Relaxed surfaces of RbHf5N6 (R-3m)

Miller indices refer to the conventional cell with roughly a = 3.2 Å, c = 51.7 Å. A slab's termination, or an adsorbate's site, needn't be the most stable one. Unless it was free, the lattice is the bulk crystal's, which may come from another functional.

A (0001) slab (10 Hf, 12 N and 2 Rb atoms), relaxed in r2SCAN:
24
Lattice="3.2098 0 0 0 5.5596 0 0 0 33.3299" pbc="T T F"
Rb 0 0.084 8.105
N 1.605 4.66 10.235
N 0 1.83 10.287
Hf 1.605 0.937 11.249
Hf 0 3.697 11.16
N 1.605 2.795 12.664
N 0 5.548 12.681
Hf 0 1.854 14.019
Hf 1.605 4.634 14.009
N 1.605 2.781 15.414
N 0 5.558 15.418
Hf 1.605 0.927 16.665
Hf 0 3.706 16.665
N 0 1.855 17.912
N 1.605 4.631 17.916
Hf 0 0 19.311
Hf 1.605 2.779 19.321
N 0 1.865 20.649
N 1.605 4.618 20.666
Hf 1.605 0.916 22.081
Hf 0 3.715 22.17
N 0 0.023 23.043
N 1.605 2.753 23.095
Rb 0 1.769 25.224

A (10-14) slab (20 Hf, 24 N and 4 Rb atoms), relaxed in r2SCAN:
48
Lattice="3.2098 0 0 0 17.8196 0 0 0 28.7835" pbc="T T F"
Hf 0 11.105 8.255
N 1.605 12.572 8.563
N 1.605 9.858 9.17
Hf 0 14.046 9.349
Rb 0 0.206 9.598
N 1.605 15.289 9.783
Hf 0 8.982 10.454
N 1.605 2.456 10.725
Hf 1.605 11.665 10.757
N 0 13.249 11.288
Hf 0 3.481 11.425
N 1.605 7.888 11.503
N 0 10.494 11.906
Hf 1.605 14.886 11.924
N 1.605 5.171 12.179
Hf 0 6.603 12.639
N 0 15.997 12.569
Rb 1.605 0.568 12.898
Hf 1.605 9.436 13.101
N 0 2.955 13.439
Hf 0 12.3 13.395
N 1.605 13.842 13.996
Hf 1.605 4.102 14.132
N 0 8.434 14.204
N 1.605 11.12 14.58
Hf 0 15.452 14.652
N 0 5.712 14.787
N 1.605 16.599 15.345
Hf 1.605 7.254 15.389
Hf 0 10.119 15.683
Rb 0 1.167 15.885
Hf 1.605 12.951 16.145
N 1.605 3.557 16.214
N 0 14.383 16.604
Hf 0 4.668 16.859
N 1.605 9.06 16.877
N 0 11.667 17.28
Hf 1.605 16.073 17.359
N 1.605 6.305 17.495
Hf 0 7.889 18.027
N 0 17.098 18.058
Hf 1.605 10.573 18.329
N 0 4.265 19
Rb 1.605 1.529 19.186
Hf 1.605 5.508 19.434
N 0 9.697 19.614
N 0 6.982 20.221
Hf 1.605 8.449 20.528

A (10-11) slab (20 Hf, 24 N and 4 Rb atoms), relaxed in r2SCAN with the first 19 atoms held:
48
Lattice="3.2098 0 0 -1.6049 17.4545 0 0 0 28.2099" pbc="T T F"
Hf 0 6.256 11.932
N 0 2.487 12.133
Hf 1.605 14.371 12.429
Hf 1.605 8.949 12.717
Hf 1.605 3.526 13.005
N 0 15.41 13.301
Hf 0 11.641 13.502
N 0 7.753 13.708
N 0 4.998 13.855
Rb 0 0.295 14.105
N 1.605 13.046 14.355
N 1.605 10.292 14.501
Hf 1.605 6.404 14.708
N 1.605 2.634 14.909
Hf 0 14.519 15.205
Hf 0 9.096 15.493
Hf 0 3.674 15.781
N 1.605 15.558 16.077
Hf 1.605 11.789 16.278
Rb 0 1.973 7.123
Hf 0 11.27 8.195
N 1.605 12.664 8.739
N 1.605 9.899 8.91
N 1.605 2.704 9.239
Hf 0 13.99 9.742
Hf 0 8.85 10.052
Hf 0 3.449 10.282
N 1.605 15.124 10.398
Rb 1.605 0.144 10.827
Hf 1.605 11.441 10.766
N 1.605 7.636 10.945
N 1.605 4.898 11.246
N 0 12.906 11.55
N 0 10.128 11.719
N 1.605 7.915 16.487
N 1.605 5.136 16.651
N 0 13.069 16.906
N 0 10.369 17.269
Hf 0 6.605 17.438
Rb 1.605 0.385 17.617
N 0 2.941 17.808
Hf 1.605 14.61 17.973
Hf 1.605 9.181 18.167
Hf 1.605 4.06 18.457
N 0 15.365 18.825
N 0 8.134 19.304
N 0 5.379 19.478
Hf 1.605 6.761 20.015
